Relaxed point defects in Pd3Bi2S2 (I213)

Each is one defect in a periodic cell, named by the atoms that it adds and removes. Nearby atoms may have rearranged, and its site needn't be the most stable one. Unless it was free, the lattice is the bulk crystal's, which may come from another functional.

One Pd vacancy (Bi16Pd23S16), relaxed in r2SCAN:
55
Lattice="-8.3891 -8.3891 0 -8.3891 0 8.3891 16.7783 16.7783 -16.7783" pbc="T T T"
Pd 10.518 10.622 -16.662
S 14.525 14.889 -14.873
Pd 8.49 10.376 -14.395
Pd 10.475 14.406 -12.625
Pd 6.239 6.511 -12.536
Bi 4.131 8.345 -12.512
S 6.511 10.26 -10.745
S 10.208 10.698 -10.664
Pd 6.575 12.584 -10.486
S 10.208 14.469 -10.309
Pd 4.136 6.315 -10.217
S 6.455 6.503 -10.214
Pd 6.242 10.171 -8.441
Bi 4.238 12.501 -8.418
Pd 2.086 2.373 -8.348
Bi -0.045 4.181 -8.316
Bi 4.091 4.305 -8.282
Bi 3.997 8.381 -8.341
S 2.433 6.294 -6.635
Pd 0.1 6.402 -6.578
S 6.063 6.55 -6.471
Pd 6.065 12.563 -6.288
S 6.063 10.228 -6.112
Pd -0.009 2.1 -6.029
S 2.316 2.319 -6.023
S 2.433 10.485 -5.949
Bi -0.061 4.277 -4.256
Pd 2.129 6.156 -4.311
Bi 4.091 12.474 -4.302
Bi -4.151 -4.112 -4.165
Bi -0.006 8.263 -4.25
Bi 3.997 8.397 -4.243
Pd -2.148 -1.782 -4.143
S -1.934 1.886 -2.37
Pd -4.253 2.074 -2.367
S 1.878 2.357 -2.227
Pd -1.852 4.195 -2.097
Pd 1.829 8.363 -2.138
S 1.878 6.032 -1.968
Pd -4.189 -2.132 -1.834
S -1.878 -1.871 -1.838
Bi -4.258 0.044 -0.072
Bi -8.363 0.023 0.011
Pd -2.15 1.878 -0.048
Bi -8.395 -8.263 0.055
Bi -0.061 4.112 0.062
S -6.073 -2.319 1.829
Pd -8.398 -2.1 1.834
Pd -6.041 0 2.097
Pd -2.324 4.215 2.093
S -10.642 -6.5 2.289
Bi -8.434 -4.181 4.121
Bi -8.363 -0.023 4.183
Pd -12.578 -6.257 6.028
Pd -6.56 0.026 6.332

One S vacancy (Bi16Pd24S15), relaxed in r2SCAN:
55
Lattice="-8.3891 -8.3891 0 -8.3891 0 8.3891 16.7783 16.7783 -16.7783" pbc="T T T"
Bi 8.416 8.416 -16.751
Bi 12.462 12.498 -16.707
S 14.501 14.904 -14.889
Pd 8.431 10.41 -14.627
Bi 8.46 12.462 -12.669
Pd 6.346 6.598 -12.562
Pd 10.465 14.397 -12.582
Bi 4.189 8.398 -12.538
Bi 4.353 4.353 -12.425
S 6.542 10.269 -10.7
S 10.272 10.722 -10.726
Pd 6.618 12.595 -10.567
S 1.889 6.112 -10.264
Pd 4.217 6.346 -10.18
S 6.547 6.547 -10.231
Bi 0.021 0.021 -8.368
Pd 2.097 2.37 -8.4
Bi 4.081 8.515 -8.365
Pd 6.297 10.248 -8.377
Bi 8.338 12.541 -8.356
S 2.387 6.08 -6.486
Pd 0.058 6.255 -6.537
S 6.078 6.542 -6.509
Pd 2.152 8.431 -6.368
Pd 6.008 12.585 -6.313
S 2.313 2.313 -6.076
S 6.052 10.272 -6.056
Pd -0.011 2.097 -6.019
Bi 0.126 8.413 -4.308
Bi 4.109 8.46 -4.316
Pd -2.178 -1.771 -4.183
Bi 0.009 4.24 -4.201
Pd 2.146 6.076 -4.166
Bi -4.127 -4.127 -4.127
Pd -4.193 2.076 -2.381
S -1.875 1.889 -2.277
S 1.903 2.387 -2.309
Pd 1.859 8.401 -2.092
Pd -1.791 4.217 -2.043
S -1.878 -1.878 -1.878
S -6.509 -2.311 -1.847
Pd -4.183 -2.178 -1.771
Bi -4.238 0.033 -0.052
Pd -6.368 -6.238 0.042
Bi -4.149 4.189 0.009
Bi -8.365 -4.308 0.126
Pd -2.134 1.853 0.058
S -6.056 -2.337 1.882
Pd -8.377 -2.092 1.859
Pd -6.019 -0.011 2.097
Pd -2.313 4.223 2.146
S -10.698 -6.486 2.387
Bi -8.356 -0.052 4.152
Pd -12.555 -6.244 6.076
Pd -6.537 0.058 6.255
